Relaxed crystal structures

SrMnO2 (P2/c), relaxed in r2SCAN:
{"group": "P2/c", "cell": {"a": 5.61, "b": 3.818, "c": 5.704, "beta": 103.82}, "sites": [["Sr", "2e", 0, 0.2042, 0.25], ["Mn", "2f", 0.5, 0.601, 0.25], ["O", "4g", 0.2646, 0.3062, 0.9636]]}
